Relaxed structures from a DFT study of SiH4 adsorbed on Si-terminated C54-TiSi2(111) precovered with 8.8 Br per nm²

They can include metastable forms and reference structures, such as a clean host or a free molecule. Learned potentials proposed many of the starting structures, and made any amorphous part.

A slab (Br12H4Si49Ti24), relaxed in rev-vdW-DF2 with the first 30 atoms held:
89
Lattice="11.8869 0 0 -3.2621 11.4608 0 0 0 27.5" pbc="T T F"
Si 0.07 2.651 6
Si 6.014 2.651 6
Si 2.945 6.471 6
Si 8.889 6.471 6
Si -0.123 10.292 6
Si 5.82 10.292 6
Si 3.042 1.896 6.934
Si 8.986 1.896 6.934
Si -0.026 5.716 6.934
Si 5.917 5.716 6.934
Si 2.849 9.536 6.934
Si 8.792 9.536 6.934
Ti 5.072 0.384 7.256
Ti 11.016 0.384 7.256
Ti 2.004 4.204 7.256
Ti 7.947 4.204 7.256
Ti -1.065 8.024 7.256
Ti 4.879 8.024 7.256
Ti -0.968 3.448 8.19
Ti 4.975 3.448 8.19
Ti 1.907 7.269 8.19
Ti 7.85 7.269 8.19
Ti -1.162 11.089 8.19
Ti 4.782 11.089 8.19
Si 1.062 1.936 8.512
Si 7.005 1.936 8.512
Si 3.937 5.757 8.512
Si 9.88 5.757 8.512
Si 0.868 9.577 8.512
Si 6.812 9.577 8.512
Si 3.978 1.191 9.422
Si 9.936 1.176 9.424
Si 0.945 5.055 9.407
Si -2.135 8.866 9.419
Si 3.747 8.876 9.447
Si 6.853 5.008 9.461
Si 2.849 3.469 9.633
Si 8.868 3.449 9.711
Si -0.158 7.292 9.69
Si 5.754 7.351 9.669
Si 2.735 11.145 9.687
Si 8.646 11.099 9.734
Si -0.227 10.294 10.546
Si -0.061 2.591 10.635
Si 5.972 2.683 10.624
Si 2.851 6.551 10.62
Si 8.951 6.576 10.705
Si 5.775 10.344 10.713
Ti 7.991 1.229 11.042
Ti -0.98 4.955 11.026
Ti 7.784 8.823 11.018
Ti 2.016 1.1 11.166
Ti 4.858 5.037 11.28
Ti 1.811 8.86 11.272
Si 3.907 2.687 11.807
Ti 1.839 4.195 11.837
Si 6.865 6.535 11.832
Ti 4.913 0.369 11.87
Ti 7.777 4.132 11.912
Ti -1.132 8.028 11.935
Ti 4.739 8.023 11.917
Ti 10.856 0.309 12.035
Si 3.775 10.457 12.034
Si 0.865 6.481 12.082
Si 9.948 2.717 12.294
Si -2.207 10.295 12.264
Si 9.49 5.52 13.074
Si 0.088 10.176 13.082
Si 3.242 5.759 13.311
Si -0.361 4.114 13.414
Si 5.509 11.188 13.446
Si 7.692 1.975 13.628
Br 1.66 2.26 13.592
Br 5.948 4.343 13.692
Br 6.694 8.031 13.723
Br 2.87 8.148 13.811
Br 5.464 1.096 14.298
Br -1.857 7.429 14.372
Br 8.574 10.972 14.387
Br 0.145 10.016 15.409
Br 3.404 5.292 15.549
Br -0.224 4.404 15.641
Br 5.164 10.567 15.642
Br 8.368 2.716 15.665
H 7.579 5.905 16.316
H 5.753 7.304 17.112
H 8.027 8.174 17.067
Si 7.191 6.96 17.298
H 7.417 6.454 18.681

A slab (Br12H4Si49Ti24), relaxed in rev-vdW-DF2 with the first 30 atoms held:
89
Lattice="11.8869 0 0 -3.2621 11.4608 0 0 0 27.5" pbc="T T F"
Si 0.07 2.651 6
Si 6.014 2.651 6
Si 2.945 6.471 6
Si 8.889 6.471 6
Si -0.123 10.292 6
Si 5.82 10.292 6
Si 3.042 1.896 6.934
Si 8.986 1.896 6.934
Si -0.026 5.716 6.934
Si 5.917 5.716 6.934
Si 2.849 9.536 6.934
Si 8.792 9.536 6.934
Ti 5.072 0.384 7.256
Ti 11.016 0.384 7.256
Ti 2.004 4.204 7.256
Ti 7.947 4.204 7.256
Ti -1.065 8.024 7.256
Ti 4.879 8.024 7.256
Ti -0.968 3.448 8.19
Ti 4.975 3.448 8.19
Ti 1.907 7.269 8.19
Ti 7.85 7.269 8.19
Ti -1.162 11.089 8.19
Ti 4.782 11.089 8.19
Si 1.062 1.936 8.512
Si 7.005 1.936 8.512
Si 3.937 5.757 8.512
Si 9.88 5.757 8.512
Si 0.868 9.577 8.512
Si 6.812 9.577 8.512
Si 9.913 1.242 9.426
Si 0.922 5.043 9.415
Si 6.856 5.023 9.418
Si -2.13 8.788 9.438
Si 3.808 8.859 9.427
Si 3.963 1.228 9.47
Si 2.922 3.488 9.663
Si 8.851 3.498 9.726
Si -0.18 7.271 9.724
Si 5.787 7.275 9.712
Si 8.617 11.103 9.652
Si 2.697 11.154 9.689
Si -0.017 2.658 10.515
Si 2.898 6.575 10.501
Si 5.95 2.722 10.626
Si -0.138 10.351 10.708
Si 5.815 10.389 10.716
Si 8.8 6.401 10.759
Ti 7.738 8.734 10.979
Ti 7.957 1.188 11.072
Ti 4.861 5.044 11.065
Ti 1.812 8.814 11.135
Ti -0.956 4.942 11.163
Ti 2.022 1.177 11.291
Ti 1.884 4.234 11.817
Si -2.264 10.264 11.823
Ti 10.943 0.38 11.937
Ti 4.999 0.491 11.949
Si 3.737 10.271 11.875
Si 3.923 2.846 12.038
Ti 7.816 4.14 11.982
Ti -1.282 7.849 12.018
Ti 4.731 7.961 11.953
Si 1.019 6.571 12.06
Si 9.884 2.672 12.241
Si 6.771 6.433 12.184
Si 0.329 2.486 12.97
Si 3.224 6.166 13.052
Si 5.832 3.241 13.269
Si 7.014 9.169 13.308
Si 8.506 7.261 13.526
Si 1.176 9.415 13.469
Br 7.117 0.395 13.688
Br 3.161 0.687 13.773
Br -0.681 5.834 13.76
Br 8.854 3.5 14.35
Br -1.07 9.15 14.355
Br 5.182 8.44 14.53
Br 7.377 11.204 14.486
Br 0.577 2.732 15.255
Br 2.995 5.791 15.298
Br 5.494 3.184 15.526
Br 2.039 9.462 15.562
Br 8.406 6.97 15.818
H 0.016 7.06 16.765
H -1.002 4.889 17.192
Si -0.303 6.05 17.812
H 0.964 5.586 18.448
H -1.181 6.668 18.846

A slab (Br12H4Si49Ti24), relaxed in rev-vdW-DF2 with the first 30 atoms held:
89
Lattice="11.8869 0 0 -3.2621 11.4608 0 0 0 27.5" pbc="T T F"
Si 0.07 2.651 6
Si 6.014 2.651 6
Si 2.945 6.471 6
Si 8.889 6.471 6
Si -0.123 10.292 6
Si 5.82 10.292 6
Si 3.042 1.896 6.934
Si 8.986 1.896 6.934
Si -0.026 5.716 6.934
Si 5.917 5.716 6.934
Si 2.849 9.536 6.934
Si 8.792 9.536 6.934
Ti 5.072 0.384 7.256
Ti 11.016 0.384 7.256
Ti 2.004 4.204 7.256
Ti 7.947 4.204 7.256
Ti -1.065 8.024 7.256
Ti 4.879 8.024 7.256
Ti -0.968 3.448 8.19
Ti 4.975 3.448 8.19
Ti 1.907 7.269 8.19
Ti 7.85 7.269 8.19
Ti -1.162 11.089 8.19
Ti 4.782 11.089 8.19
Si 1.062 1.936 8.512
Si 7.005 1.936 8.512
Si 3.937 5.757 8.512
Si 9.88 5.757 8.512
Si 0.868 9.577 8.512
Si 6.812 9.577 8.512
Si 3.977 1.236 9.438
Si 9.93 1.217 9.425
Si 0.931 5.037 9.404
Si 6.85 5.012 9.421
Si -2.138 8.803 9.423
Si 3.816 8.893 9.426
Si 2.907 3.489 9.722
Si 8.851 3.473 9.709
Si -0.21 7.287 9.671
Si 5.796 7.278 9.713
Si 8.645 11.094 9.658
Si 2.711 11.161 9.711
Si 2.984 6.666 10.46
Si -0.012 2.693 10.563
Si 5.947 2.695 10.645
Si 8.785 6.413 10.742
Si 5.817 10.371 10.701
Si -0.107 10.396 10.787
Ti -1.005 4.964 11.039
Ti 7.75 8.73 10.97
Ti 1.966 1.171 11.064
Ti 7.974 1.167 11.061
Ti 4.851 5.004 11.062
Ti 1.817 8.846 11.155
Ti 10.962 0.335 11.925
Si 1.015 6.578 11.881
Si 3.767 10.247 11.926
Si -2.218 10.28 11.879
Ti 5.063 0.511 11.983
Ti 1.771 4.146 12.015
Ti 7.872 4.125 11.968
Ti -1.275 7.839 11.985
Ti 4.757 7.939 11.982
Si 3.892 2.749 12.082
Si 9.985 2.656 12.217
Si 6.758 6.391 12.163
Si 3.192 6.163 12.911
Si 0.456 2.216 13.104
Si 5.828 3.33 13.231
Si 7.005 9.011 13.324
Si 8.537 7.14 13.511
Br 7.312 0.417 13.645
Br -0.572 5.763 13.627
Si 1.119 9.409 13.561
Br 8.963 3.466 14.316
Br -1.265 9.227 14.282
Br 4.093 0.197 14.43
Br 7.291 11.053 14.453
Br 5.185 8.289 14.596
Br 2.562 4.693 14.654
Br 0.679 2.002 15.408
Br 5.666 3.395 15.522
Br 1.862 8.445 15.497
Br 8.536 6.784 15.798
H 8.986 10.162 17.2
H -0.614 10.983 17.276
Si -1.63 10.149 17.979
H -1.131 8.75 18.089
H -1.875 10.707 19.339

A slab (Br12H4Si49Ti24), relaxed in rev-vdW-DF2 with the first 30 atoms held:
89
Lattice="11.8869 0 0 -3.2621 11.4608 0 0 0 27.5" pbc="T T F"
Si 0.07 2.651 6
Si 6.014 2.651 6
Si 2.945 6.471 6
Si 8.889 6.471 6
Si -0.123 10.292 6
Si 5.82 10.292 6
Si 3.042 1.896 6.934
Si 8.986 1.896 6.934
Si -0.026 5.716 6.934
Si 5.917 5.716 6.934
Si 2.848 9.536 6.934
Si 8.792 9.536 6.934
Ti 5.072 0.384 7.256
Ti 11.016 0.384 7.256
Ti 2.004 4.204 7.256
Ti 7.947 4.204 7.256
Ti -1.065 8.024 7.256
Ti 4.878 8.024 7.256
Ti -0.968 3.448 8.19
Ti 4.975 3.448 8.19
Ti 1.907 7.269 8.19
Ti 7.85 7.269 8.19
Ti -1.162 11.089 8.19
Ti 4.782 11.089 8.19
Si 1.062 1.936 8.512
Si 7.005 1.936 8.512
Si 3.937 5.757 8.512
Si 9.88 5.757 8.512
Si 0.868 9.577 8.512
Si 6.812 9.577 8.512
Si 3.976 1.236 9.438
Si 9.93 1.217 9.425
Si 0.931 5.038 9.404
Si 6.85 5.012 9.421
Si -2.138 8.803 9.423
Si 3.816 8.892 9.425
Si 2.907 3.489 9.721
Si 8.851 3.473 9.709
Si -0.21 7.287 9.672
Si 5.796 7.278 9.712
Si 8.645 11.094 9.659
Si 2.71 11.162 9.711
Si 2.981 6.663 10.46
Si -0.012 2.693 10.563
Si 5.947 2.695 10.643
Si 8.786 6.414 10.742
Si 5.816 10.37 10.701
Si -0.107 10.396 10.787
Ti -1.005 4.964 11.039
Ti 7.751 8.731 10.969
Ti 1.966 1.171 11.063
Ti 7.974 1.167 11.061
Ti 4.851 5.004 11.062
Ti 1.815 8.845 11.154
Ti 10.961 0.334 11.927
Si 1.015 6.578 11.885
Si 3.765 10.247 11.923
Si -2.217 10.282 11.881
Ti 5.063 0.511 11.984
Ti 1.772 4.145 12.013
Ti 7.871 4.125 11.967
Ti -1.275 7.84 11.987
Ti 4.756 7.938 11.978
Si 3.892 2.748 12.081
Si 9.985 2.656 12.217
Si 6.758 6.393 12.162
Si 3.193 6.163 12.913
Si 0.456 2.217 13.104
Si 5.828 3.326 13.229
Si 7.007 9.021 13.319
Si 8.533 7.147 13.511
Br 7.315 0.415 13.644
Br -0.576 5.765 13.629
Si 1.116 9.406 13.561
Br 8.961 3.47 14.317
Br -1.262 9.227 14.29
Br 4.1 0.192 14.439
Br 7.295 11.054 14.459
Br 2.56 4.683 14.647
Br 5.182 8.303 14.582
Br 0.685 1.998 15.406
Br 5.668 3.393 15.52
Br 1.87 8.433 15.49
Br 8.517 6.799 15.801
H 4.028 6.321 17.099
H 5.548 8.012 17.954
Si 4.963 6.664 18.209
H 6.052 5.651 18.275
H 4.213 6.686 19.495

A slab (Br12Si48Ti24), relaxed in rev-vdW-DF2 with the first 30 atoms held:
84
Lattice="11.8869 0 0 -3.2621 11.4608 0 0 0 27.5" pbc="T T F"
Si 0.07 2.651 6
Si 6.014 2.651 6
Si 2.945 6.471 6
Si 8.889 6.471 6
Si -0.123 10.292 6
Si 5.82 10.292 6
Si 3.042 1.896 6.934
Si 8.986 1.896 6.934
Si -0.026 5.716 6.934
Si 5.917 5.716 6.934
Si 2.849 9.536 6.934
Si 8.792 9.536 6.934
Ti 5.072 0.384 7.256
Ti 11.016 0.384 7.256
Ti 2.004 4.204 7.256
Ti 7.947 4.204 7.256
Ti -1.065 8.024 7.256
Ti 4.879 8.024 7.256
Ti -0.968 3.448 8.19
Ti 4.975 3.448 8.19
Ti 1.907 7.269 8.19
Ti 7.85 7.269 8.19
Ti -1.162 11.089 8.19
Ti 4.782 11.089 8.19
Si 1.062 1.936 8.512
Si 7.005 1.936 8.512
Si 3.937 5.757 8.512
Si 9.88 5.757 8.512
Si 0.868 9.577 8.512
Si 6.812 9.577 8.512
Si 3.975 1.196 9.423
Si 9.935 1.183 9.418
Si 0.946 5.055 9.411
Si -2.131 8.862 9.412
Si 3.753 8.882 9.446
Si 6.858 5.016 9.468
Si 2.854 3.471 9.636
Si 8.873 3.448 9.713
Si -0.159 7.29 9.686
Si 5.748 7.33 9.694
Si 8.643 11.105 9.719
Si 2.723 11.15 9.672
Si -0.233 10.29 10.544
Si -0.056 2.589 10.636
Si 5.98 2.67 10.623
Si 2.872 6.555 10.627
Si 8.927 6.565 10.701
Si 5.77 10.332 10.679
Ti -0.988 4.955 11.024
Ti 7.799 8.835 10.981
Ti 8.006 1.211 11.075
Ti 2.021 1.099 11.171
Ti 4.884 5.035 11.272
Ti 1.802 8.85 11.265
Si 3.92 2.687 11.811
Ti 1.844 4.189 11.838
Ti 4.899 0.358 11.865
Ti 7.775 4.141 11.906
Ti -1.144 8.019 11.929
Ti 10.849 0.276 12.011
Si 6.884 6.583 11.96
Ti 4.77 8.05 11.977
Si 3.74 10.439 11.994
Si 0.863 6.474 12.067
Si 9.953 2.7 12.288
Si -2.209 10.293 12.257
Si 9.483 5.526 13.062
Si 0.077 10.17 13.08
Si 3.252 5.756 13.303
Si -0.37 4.096 13.412
Si 5.56 10.938 13.384
Si 7.653 1.83 13.572
Br 1.662 2.263 13.601
Br 5.937 4.235 13.675
Br 2.82 8.142 13.804
Br 6.479 7.73 14.037
Br 5.493 0.982 14.328
Br -1.903 7.433 14.367
Br 8.566 10.959 14.38
Br 0.116 9.996 15.409
Br 3.432 5.306 15.542
Br 8.436 2.609 15.554
Br -0.228 4.427 15.634
Br 5.171 10.513 15.626
